Relaxed surfaces of NiGeO3 (R-3)

Miller indices refer to the conventional cell with roughly a = 4.9 Å, c = 13.6 Å. A slab's termination, or an adsorbate's site, needn't be the most stable one. Unless it was free, the lattice is the bulk crystal's, which may come from another functional.

A (0001) slab with CO added as an adsorbate (CGe4Ni4O13), relaxed in r2SCAN with the first 11 atoms held:
22
Lattice="4.9235 0 0 -2.4618 4.2639 0 0 0 22.5271" pbc="T T F"
Ni 0 0 6.177
O 3.122 0.032 6.668
O 0.929 1.544 6.668
O 3.335 2.687 6.668
Ge 0 2.843 7.608
Ge 2.462 1.421 7.811
O -0.843 1.575 8.778
O 1.519 2.746 8.778
O -0.676 4.206 8.778
Ni 0 0 9.705
Ni 0 2.843 10.322
O 3.409 0.099 11.245
O 0.843 1.262 11.24
O 3.136 2.896 11.242
Ge 2.458 1.418 12.208
Ge 2.463 4.258 12.414
O 1.598 0.147 13.34
O 4.015 1.325 13.346
O 1.796 2.811 13.345
Ni -0.008 2.818 14.052
C 0.512 3.76 15.565
O 3.328 0.157 16.413

A (0001) slab with CO added as an adsorbate (CGe4Ni4O13), relaxed in HSE06+D4 with the first 11 atoms held:
22
Lattice="4.9235 0 0 -2.4618 4.2639 0 0 0 22.5271" pbc="T T F"
Ni 0 0 6.177
O 3.122 0.032 6.668
O 0.929 1.544 6.668
O 3.335 2.687 6.668
Ge 0 2.843 7.608
Ge 2.462 1.421 7.811
O -0.843 1.575 8.778
O 1.519 2.746 8.778
O -0.676 4.206 8.778
Ni 0 0 9.705
Ni 0 2.843 10.322
O 3.404 0.104 11.238
O 0.848 1.262 11.244
O 3.132 2.902 11.237
Ge 2.463 1.426 12.194
Ge 4.919 0.001 12.397
O 1.59 0.145 13.332
O 3.989 1.291 13.329
O 1.809 2.811 13.327
Ni -0.012 2.856 13.968
C 0.624 1.816 15.509
O 1.047 1.153 16.309
